Relaxed crystal structures

Ti2Co7 (Fmmm), relaxed in r2SCAN:
{"group": "Fmmm", "cell": {"a": 4.444, "b": 8.276, "c": 11.731}, "sites": [["Ti", "8i", 0, 0, 0.3624], ["Co", "4a", 0, 0, 0], ["Co", "8e", 0.25, 0.25, 0], ["Co", "16m", 0, 0.1606, 0.1755]]}
